Relaxed structures: Fm-3m CaS(100) on I-42d ZnGeAs2(100)

4 cells of CaS(100) on 1 of ZnGeAs2(100), with [001] along [010]; the film is strained by −0.5% and −1.8% in the plane and +0.6% along its normal. The learned potential PET-MAD placed the film on the substrate, for up to three pairs of terminations. DFT then relaxed up to 6 Å on each side of the interface, with the rest of the substrate held and the rest of the film rigid, and the same atoms of each slab alone.

The interface (32 As, 28 Ca, 16 Ge, 28 S and 16 Zn atoms), relaxed in r2SCAN+rVV10:
120
Lattice="5.655 0 0 0 11.166 0 0 0 56" pbc="T T F"
Ge 5.215 6.124 7.094
Zn 0.009 0.007 8.6
As 1.708 1.556 8.739
As 4.008 9.549 8.897
As 4.843 4.76 9.011
As 0.979 6.553 9.057
Ge 2.759 0.016 10.317
Zn 0.159 2.689 10.276
Zn 2.913 5.554 10.362
Ge 5.576 8.371 10.398
As 4.245 1.413 11.729
As 1.444 4.167 11.77
As 4.203 6.988 11.841
As 1.402 9.747 11.78
Zn 0 0 13.187
Ge 2.828 2.792 13.187
Ge 0 5.583 13.187
Zn 2.828 8.374 13.187
As 1.417 1.396 14.601
As 4.241 4.187 14.597
As 1.41 6.979 14.601
As 4.241 9.77 14.604
Ge 2.828 0 16.014
Zn 0 2.792 16.014
Zn 2.828 5.583 16.014
Ge 0 8.374 16.014
As 4.238 1.396 17.428
As 1.414 4.187 17.432
As 4.245 6.979 17.428
As 1.414 9.77 17.424
Zn 0 0 18.842
Ge 2.828 2.792 18.842
Ge 0 5.583 18.842
Zn 2.828 8.374 18.842
As 1.417 1.396 20.256
As 4.241 4.187 20.252
As 1.41 6.979 20.256
As 4.241 9.77 20.259
Ge 2.828 0 21.669
Zn 0 2.792 21.669
Zn 2.828 5.583 21.669
Ge 0 8.374 21.669
As 4.238 1.396 23.083
As 1.414 4.187 23.087
As 4.245 6.979 23.083
As 1.414 9.77 23.08
Zn 0.021 0.024 24.484
Ge 2.843 2.801 24.495
Ge 0.011 5.593 24.511
Zn 2.794 8.345 24.476
As 4.245 9.754 25.817
As 1.439 1.401 25.909
As 4.238 4.204 25.93
As 1.404 6.996 25.931
Ge 2.829 11.074 27.249
Zn 5.652 2.774 27.335
Ge 5.554 8.365 27.302
Zn 2.823 5.595 27.378
As 1.218 9.936 28.691
As 4.307 1.218 28.762
As 4.473 6.81 28.79
As 1.183 4.446 28.858
Ge 2.494 2.633 29.334
Zn 2.58 8.084 29.41
S 1.809 1.807 31.559
S 1.821 7.392 31.707
Ca 4.638 1.71 31.781
Ca 1.713 4.633 31.817
Ca 4.656 7.312 31.761
Ca 1.744 10.153 31.757
S 4.53 4.496 31.867
S 4.578 10.105 31.862
S 4.622 1.761 34.619
S 1.76 4.569 34.641
Ca 4.589 4.559 34.622
S 4.625 7.343 34.636
Ca 1.799 7.377 34.622
Ca 4.604 10.131 34.615
S 1.775 10.178 34.615
Ca 1.796 1.789 34.653
S 1.782 1.776 37.474
Ca 4.61 1.776 37.474
Ca 1.782 4.567 37.474
S 4.61 4.567 37.474
S 1.782 7.359 37.474
Ca 4.61 7.359 37.474
Ca 1.782 10.15 37.474
S 4.61 10.15 37.474
Ca 1.782 1.776 40.334
S 4.61 1.776 40.334
S 1.782 4.567 40.334
Ca 4.61 4.567 40.334
Ca 1.782 7.359 40.334
S 4.61 7.359 40.334
S 1.782 10.15 40.334
Ca 4.61 10.15 40.334
S 1.782 1.776 43.195
Ca 4.61 1.776 43.195
Ca 1.782 4.567 43.195
S 4.61 4.567 43.195
S 1.782 7.359 43.195
Ca 4.61 7.359 43.195
Ca 1.782 10.15 43.195
S 4.61 10.15 43.195
S 4.612 1.776 46.027
S 1.784 4.567 46.027
S 4.612 7.359 46.027
S 1.784 10.15 46.027
Ca 1.785 1.775 46.062
Ca 4.613 4.566 46.062
Ca 1.785 7.358 46.062
Ca 4.613 10.149 46.062
Ca 4.614 1.774 48.832
Ca 1.787 4.566 48.832
Ca 4.614 7.357 48.832
Ca 1.787 10.149 48.832
S 1.787 1.776 48.914
S 4.614 4.567 48.914
S 1.787 7.359 48.914
S 4.614 10.15 48.914

The strained slab of Fm-3m CaS(100) alone (28 Ca and 28 S atoms), relaxed in r2SCAN+rVV10:
56
Lattice="5.655 0 0 0 11.166 0 0 0 30.24" pbc="T T F"
S 1.789 1.782 6.538
S 4.617 4.573 6.538
S 1.789 7.364 6.538
S 4.617 10.156 6.538
Ca 4.617 1.781 6.632
Ca 1.789 4.573 6.632
Ca 4.617 7.364 6.632
Ca 1.789 10.156 6.632
Ca 1.788 1.782 9.4
S 4.615 1.782 9.421
S 1.788 4.573 9.421
Ca 4.615 4.573 9.4
Ca 1.788 7.364 9.4
S 4.615 7.365 9.421
S 1.788 10.156 9.421
Ca 4.615 10.156 9.4
S 1.787 1.782 12.26
Ca 4.614 1.782 12.26
Ca 1.787 4.573 12.26
S 4.614 4.573 12.26
S 1.787 7.365 12.26
Ca 4.614 7.365 12.26
Ca 1.787 10.156 12.26
S 4.614 10.156 12.26
Ca 1.787 1.782 15.12
S 4.614 1.782 15.12
S 1.787 4.573 15.12
Ca 4.614 4.573 15.12
Ca 1.787 7.365 15.12
S 4.614 7.365 15.12
S 1.787 10.156 15.12
Ca 4.614 10.156 15.12
S 1.787 1.782 17.98
Ca 4.614 1.782 17.98
Ca 1.787 4.573 17.98
S 4.614 4.573 17.98
S 1.787 7.365 17.98
Ca 4.614 7.365 17.98
Ca 1.787 10.156 17.98
S 4.614 10.156 17.98
Ca 1.79 1.781 20.847
S 4.616 1.782 20.812
S 1.789 4.574 20.812
Ca 4.617 4.573 20.847
Ca 1.79 7.364 20.847
S 4.616 7.365 20.812
S 1.789 10.157 20.812
Ca 4.617 10.156 20.847
Ca 4.619 1.781 23.618
Ca 1.791 4.572 23.618
Ca 4.619 7.364 23.618
Ca 1.791 10.155 23.618
S 1.791 1.782 23.7
S 4.619 4.574 23.7
S 1.791 7.365 23.7
S 4.619 10.156 23.7

The interface (32 As, 28 Ca, 16 Ge, 28 S and 16 Zn atoms), relaxed in r2SCAN+rVV10:
120
Lattice="5.655 0 0 0 11.166 0 0 0 56" pbc="T T F"
As 1.062 0.611 6.66
As 4.942 9.987 6.763
Ge 0.466 8.264 8.233
Ge 2.905 10.941 8.157
Zn 0.352 2.243 8.316
Zn 2.192 6.415 8.511
As 1.391 4.216 9.443
As 4.122 1.42 9.52
As 4.322 7.1 9.496
As 1.526 9.775 9.79
Ge 5.593 5.573 10.925
Zn 5.608 0.058 10.959
Ge 2.806 2.842 10.959
Zn 2.9 8.329 11.052
As 1.417 1.396 12.391
As 4.241 4.187 12.388
As 1.41 6.979 12.391
As 4.241 9.77 12.395
Ge 2.828 0 13.805
Zn 0 2.792 13.805
Zn 2.828 5.583 13.805
Ge 0 8.374 13.805
As 4.238 1.396 15.219
As 1.414 4.187 15.222
As 4.245 6.979 15.219
As 1.414 9.77 15.215
Zn 0 0 16.633
Ge 2.828 2.792 16.633
Ge 0 5.583 16.633
Zn 2.828 8.374 16.633
As 1.417 1.396 18.046
As 4.241 4.187 18.043
As 1.41 6.979 18.046
As 4.241 9.77 18.05
Ge 2.828 0 19.46
Zn 0 2.792 19.46
Zn 2.828 5.583 19.46
Ge 0 8.374 19.46
As 4.238 1.396 20.874
As 1.414 4.187 20.877
As 4.245 6.979 20.874
As 1.414 9.77 20.87
Zn 0 0 22.288
Ge 2.828 2.792 22.288
Ge 0 5.583 22.288
Zn 2.828 8.374 22.288
As 1.469 1.319 23.717
As 4.199 4.208 23.677
As 1.428 7.008 23.712
As 4.259 9.767 23.71
Zn 5.558 2.707 24.97
Ge 0.036 8.436 25.134
Zn 2.836 5.622 25.158
Ge 2.921 11.123 25.193
As 1.281 4.128 26.29
As 4.361 7.001 26.544
As 4.174 1.506 26.6
As 1.431 9.815 26.67
Zn 0.601 0.806 27.65
Zn 2.492 7.881 27.73
Ge 2.361 2.632 27.865
Ge 5.559 5.344 27.885
As 3.521 4.415 29.257
As 1.759 6.214 29.297
S 4.21 1.067 32.103
S 1.379 9.461 32.12
Ca 1.382 1.076 32.237
S 1.371 3.842 32.184
Ca 4.209 3.866 32.24
S 4.214 6.675 32.176
Ca 4.206 9.449 32.244
Ca 1.373 6.658 32.262
S 1.377 1.071 35.033
Ca 4.204 1.078 35.006
Ca 1.375 3.866 35.023
S 4.202 3.864 35.046
Ca 4.203 6.657 35.023
Ca 1.375 9.45 35.01
S 4.203 9.455 35.033
S 1.377 6.661 35.057
Ca 1.376 1.075 37.878
S 4.203 1.075 37.878
S 1.376 3.867 37.878
Ca 4.203 3.867 37.878
Ca 1.376 6.658 37.878
S 4.203 6.658 37.878
S 1.376 9.45 37.878
Ca 4.203 9.45 37.878
S 1.376 1.075 40.738
Ca 4.203 1.075 40.738
Ca 1.376 3.867 40.738
S 4.203 3.867 40.738
S 1.376 6.658 40.738
Ca 4.203 6.658 40.738
Ca 1.376 9.45 40.738
S 4.203 9.45 40.738
Ca 1.376 1.075 43.598
S 4.203 1.075 43.598
S 1.376 3.867 43.598
Ca 4.203 3.867 43.598
Ca 1.376 6.658 43.598
S 4.203 6.658 43.598
S 1.376 9.45 43.598
Ca 4.203 9.45 43.598
S 1.378 1.075 46.43
S 4.205 3.867 46.43
S 1.378 6.658 46.43
S 4.205 9.45 46.43
Ca 4.207 1.075 46.465
Ca 1.379 3.866 46.465
Ca 4.207 6.657 46.465
Ca 1.379 9.449 46.465
Ca 1.381 1.074 49.235
Ca 4.208 3.865 49.235
Ca 1.381 6.657 49.235
Ca 4.208 9.448 49.235
S 4.208 1.075 49.318
S 1.38 3.867 49.318
S 4.208 6.658 49.318
S 1.38 9.45 49.318
